Relaxed structures from a DFT study of ZrCp(NMe2)3 adsorbed on a free sheet of graphene

They can include metastable forms and reference structures, such as a clean host or a free molecule. Learned potentials proposed many of the starting structures, and made any amorphous part.

A slab (C61H23N3Zr), relaxed in r2SCAN+rVV10 with the first atom held:
88
Lattice="12.2736 0 0 -6.1368 10.6293 0 0 0 24" pbc="T T F"
C 0 0 5.001
C 2.455 0 5.01
C 4.91 0 5.015
C 7.364 0 5.012
C 9.819 0 5.007
C 0 1.417 5.011
C 2.455 1.417 5.008
C 4.91 1.417 5.012
C 7.364 1.417 5.017
C 9.819 1.417 5.017
C -1.227 2.126 5.019
C 1.227 2.126 5.011
C 3.682 2.127 5.008
C 6.137 2.126 5.013
C 8.591 2.126 5.021
C -1.227 3.543 5.025
C 1.228 3.544 5.015
C 3.682 3.544 5.004
C 6.136 3.543 5.008
C 8.591 3.543 5.023
C -2.455 4.252 5.026
C 0 4.252 5.022
C 2.455 4.253 5.008
C 4.909 4.252 5
C 7.364 4.252 5.014
C -2.455 5.669 5.023
C 0.001 5.669 5.018
C 2.455 5.669 5.006
C 4.909 5.669 4.993
C 7.364 5.669 5.008
C -3.682 6.378 5.016
C -1.227 6.378 5.018
C 1.228 6.377 5.009
C 3.681 6.377 4.994
C 6.136 6.377 4.993
C -3.682 7.795 5.013
C -1.227 7.795 5.014
C 1.228 7.794 5.004
C 3.682 7.794 4.991
C 6.136 7.794 4.99
C -4.91 8.503 5.002
C -2.455 8.503 5.015
C 0.001 8.503 5.01
C 2.455 8.503 4.998
C 4.909 8.503 4.988
C -4.909 9.921 5.004
C -2.455 9.921 5.014
C 0 9.921 5.013
C 2.455 9.92 5.005
C 4.909 9.92 4.998
H 2.584 2.801 7.528
H 0.064 7.21 7.514
H 4.998 3.122 7.626
H 4.567 6.874 7.584
H 1.549 9.14 7.645
H 6.297 6.843 7.944
H 5.408 8.384 7.95
C 5.345 7.32 8.225
H 0.434 5.756 8.437
C 2.507 3.355 8.475
H 1.523 3.833 8.483
C 0.505 6.848 8.454
C 4.862 3.685 8.561
N 3.566 4.328 8.608
H 5.666 4.424 8.624
N 1.875 7.282 8.599
C 1.96 8.726 8.579
H 3 9.057 8.658
H 2.522 2.604 9.285
H -0.142 7.215 9.271
H 5 2.965 9.387
H 1.395 9.19 9.407
Zr 3.26 6.116 9.638
N 5.033 7.134 9.629
H 7.025 7.265 10.302
H 6.138 8.794 10.309
C 6.035 7.712 10.483
H 0.798 4.734 11.031
C 1.686 5.237 11.387
H 1.026 7.361 11.538
H 5.785 7.561 11.532
H 3.163 3.576 11.557
C 2.931 4.624 11.67
C 1.804 6.622 11.661
C 3.822 5.631 12.093
C 3.124 6.867 12.088
H 4.857 5.487 12.364
H 3.533 7.83 12.352

A slab (C61H23N3Zr), relaxed in r2SCAN+rVV10 with the first atom held:
88
Lattice="12.2736 0 0 -6.1368 10.6293 0 0 0 24" pbc="T T F"
C 0 0 5.001
C 2.455 0 5.024
C 4.91 0 5.038
C 7.365 0 5.03
C 9.819 0 5.011
C 0 1.417 5.002
C 2.455 1.417 5.014
C 4.91 1.417 5.033
C 7.365 1.417 5.037
C 9.819 1.417 5.021
C -1.227 2.126 5.015
C 1.228 2.126 5.002
C 3.682 2.126 5.019
C 6.137 2.126 5.037
C 8.592 2.126 5.036
C -1.226 3.543 5.028
C 1.228 3.543 5.007
C 3.682 3.543 5.01
C 6.137 3.543 5.035
C 8.592 3.543 5.045
C -2.454 4.252 5.045
C 0.001 4.252 5.022
C 2.455 4.252 5.012
C 4.91 4.252 5.019
C 7.365 4.252 5.045
C 0.001 5.669 5.038
C 2.455 5.669 5.023
C 4.909 5.669 5.017
C 7.365 5.669 5.044
C -1.226 6.377 5.05
C 1.228 6.378 5.033
C 3.682 6.378 5.018
C 6.137 6.377 5.029
C -3.682 7.795 5.046
C -1.227 7.795 5.05
C 1.228 7.794 5.029
C 3.682 7.794 5.015
C 6.137 7.795 5.025
C -4.909 8.503 5.031
C -2.454 8.503 5.048
C 0.001 8.503 5.038
C 2.455 8.502 5.018
C 4.909 8.503 5.013
C -4.909 9.921 5.018
C -2.454 9.921 5.038
C 0.001 9.92 5.036
C 2.455 9.92 5.018
C 4.91 9.921 5.005
C -2.454 5.669 5.052
C -3.682 6.378 5.051
H 0.147 2.966 7.497
H 3.574 9.248 7.526
H 1.244 9.059 7.564
H 3.908 3.532 7.655
H 5.159 5.9 7.716
H -1.004 5.096 7.776
H 1.772 2.748 8.157
C 0.785 3.157 8.371
H 4.609 8.108 8.396
C 3.664 8.648 8.442
C 4.123 4.113 8.54
H 0.432 7.822 8.523
C 1.301 8.486 8.501
C 4.783 5.36 8.572
N 2.546 7.742 8.594
N 0.848 4.57 8.681
C -0.503 5.103 8.757
H -0.508 6.128 9.134
H 0.348 2.583 9.205
H 1.189 9.203 9.33
H 3.722 9.364 9.279
H -1.126 4.509 9.444
Zr 2.372 5.817 9.371
C 3.777 3.766 9.869
C 4.848 5.787 9.92
H 3.247 2.877 10.177
H 5.279 6.711 10.276
C 4.231 4.799 10.723
N 1.507 6.35 11.173
H 2.419 8.235 11.284
H 0.53 4.513 11.44
H 4.114 4.834 11.796
C 1.911 7.515 11.929
C 0.828 5.391 12.017
H 1.043 8.019 12.381
H -0.079 5.825 12.465
H 2.595 7.257 12.755
H 1.463 5.049 12.852

A slab (C61H23N3Zr), relaxed in r2SCAN+rVV10 with the first atom held:
88
Lattice="12.2736 0 0 -6.1368 10.6293 0 0 0 24" pbc="T T F"
C 0 0 5.001
C 2.455 0 5.018
C 4.91 -0.001 5.035
C 7.365 0 5.036
C 9.819 0 5.021
C 0 1.417 5.003
C 2.455 1.417 5.015
C 4.91 1.417 5.031
C 7.365 1.417 5.027
C 9.82 1.417 5.02
C -1.227 2.126 5.009
C 1.227 2.125 5.005
C 3.682 2.125 5.024
C 6.137 2.125 5.028
C 8.593 2.126 5.02
C -1.227 3.542 5.003
C 1.228 3.542 5.004
C 3.683 3.542 5.025
C 6.137 3.543 5.025
C 8.593 3.542 5.018
C -2.454 4.251 5.015
C 0 4.251 4.995
C 2.455 4.251 5.018
C 4.91 4.251 5.029
C 7.365 4.251 5.02
C -2.454 5.668 5.019
C 0 5.668 5.006
C 2.455 5.668 5.024
C 4.91 5.668 5.029
C 7.365 5.669 5.019
C -3.682 6.377 5.021
C -1.227 6.377 5.019
C 1.228 6.377 5.021
C 3.682 6.377 5.031
C 6.137 6.377 5.025
C -3.682 7.794 5.025
C -1.227 7.794 5.031
C 1.228 7.794 5.034
C 3.683 7.794 5.03
C 6.137 7.794 5.022
C -4.909 8.503 5.02
C -2.455 8.503 5.031
C 0 8.503 5.037
C 2.455 8.503 5.035
C 4.91 8.503 5.02
C -4.909 9.92 5.011
C -2.454 9.92 5.031
C 0.001 9.92 5.039
C 2.455 9.92 5.033
C 4.909 9.92 5.009
H 7.517 2.772 7.541
H 1.261 0.842 7.599
H -0.545 4.099 7.629
H 8.244 5.097 7.626
H 5.275 10.247 7.677
H 1.085 4.723 7.895
H -0.316 5.821 7.935
C 0.039 4.82 8.225
H 8.398 1.543 8.444
C 8.061 2.584 8.478
C 0.999 1.315 8.557
H 1.454 2.309 8.573
N 9.173 3.49 8.637
C 8.726 4.866 8.588
C 11.234 0.091 8.655
N -0.434 1.4 8.73
H -2.709 5.556 8.712
H 10.149 0.146 8.79
H 1.478 0.713 9.349
H 7.323 2.674 9.296
H 7.986 5.094 9.376
H 5.494 10.031 9.422
N -0.122 4.569 9.643
Zr -1.388 2.968 9.712
H 1.691 5.463 10.235
H 0.291 6.542 10.257
C 0.612 5.507 10.449
H 9.084 0.839 11.177
C 9.728 1.642 11.505
H 0.47 5.301 11.509
H 8.343 3.387 11.579
H 11.706 0.637 11.723
C 9.335 2.985 11.726
C 11.109 1.534 11.801
C -1.8 3.708 12.134
C -0.702 2.81 12.179
H 0.314 3.06 12.446
H -1.769 4.763 12.358

A slab (C61H23N3Zr), relaxed in r2SCAN+rVV10 with the first atom held:
88
Lattice="12.2736 0 0 -6.1368 10.6293 0 0 0 24" pbc="T T F"
C 0 0 5.001
C 2.455 0 5.019
C 4.909 0 5.041
C 7.364 0 5.041
C 9.819 0 5.019
C 0 1.418 5.005
C 2.454 1.417 5.012
C 4.91 1.417 5.027
C 7.364 1.417 5.027
C 9.819 1.417 5.008
C -1.227 2.126 5.005
C 1.227 2.127 5.014
C 3.682 2.127 5.015
C 6.137 2.126 5.024
C 8.592 2.126 5.012
C -1.227 3.543 5.015
C 1.227 3.543 5.03
C 3.682 3.544 5.014
C 6.137 3.543 5.01
C 8.592 3.543 5.007
C -2.454 4.252 5.01
C 0 4.251 5.034
C 2.455 4.252 5.029
C 4.91 4.252 5.004
C 7.364 4.252 5.009
C -2.455 5.669 5.019
C 0 5.668 5.047
C 2.455 5.669 5.036
C 4.91 5.669 5.002
C 7.364 5.669 5.01
C -3.682 6.378 5.019
C -1.227 6.378 5.04
C 3.682 6.378 5.019
C 6.137 6.378 5.008
C -3.682 7.795 5.026
C -1.227 7.795 5.049
C 3.682 7.795 5.028
C 6.137 7.795 5.014
C -4.909 8.503 5.018
C -2.455 8.504 5.039
C 2.455 8.503 5.044
C 4.909 8.503 5.018
C -4.909 9.921 5.012
C -2.455 9.921 5.036
C 2.455 9.921 5.037
C 4.909 9.921 5.013
C 1.227 6.377 5.051
C 1.227 7.794 5.055
C 0 8.503 5.056
C 0 9.921 5.05
H 9.885 2.644 7.523
H 4.041 5.295 7.486
H 3.192 1.682 7.627
H -1.797 4.926 7.558
H 0.705 0.692 7.664
H 2.104 6.703 8.031
H 4.153 3.656 8.138
H 10.819 1.443 8.426
C 3.871 4.68 8.38
C 1.296 0.953 8.53
C 2.606 1.479 8.51
C 10.425 2.459 8.462
C -1.324 4.772 8.538
H -0.536 5.525 8.632
N -0.795 3.426 8.666
N 2.497 4.768 8.824
C 2.143 6.168 8.994
H 4.566 5.053 9.151
H 9.673 2.503 9.267
H -2.082 4.99 9.306
Zr 1.113 3.351 9.475
H 1.175 6.28 9.487
H 2.883 6.688 9.624
C 3.008 1.705 9.849
C 0.885 0.856 9.88
H -0.074 0.504 10.231
H 3.956 2.115 10.167
C 1.946 1.316 10.697
H -1.371 3.65 11.343
N 0.653 4.189 11.31
H 2.631 4.804 11.647
H 1.939 1.371 11.775
C -0.592 4.003 12.02
C 1.695 4.663 12.194
H -0.937 4.944 12.474
H 1.424 5.628 12.649
H -0.497 3.271 12.84
H 1.89 3.963 13.023
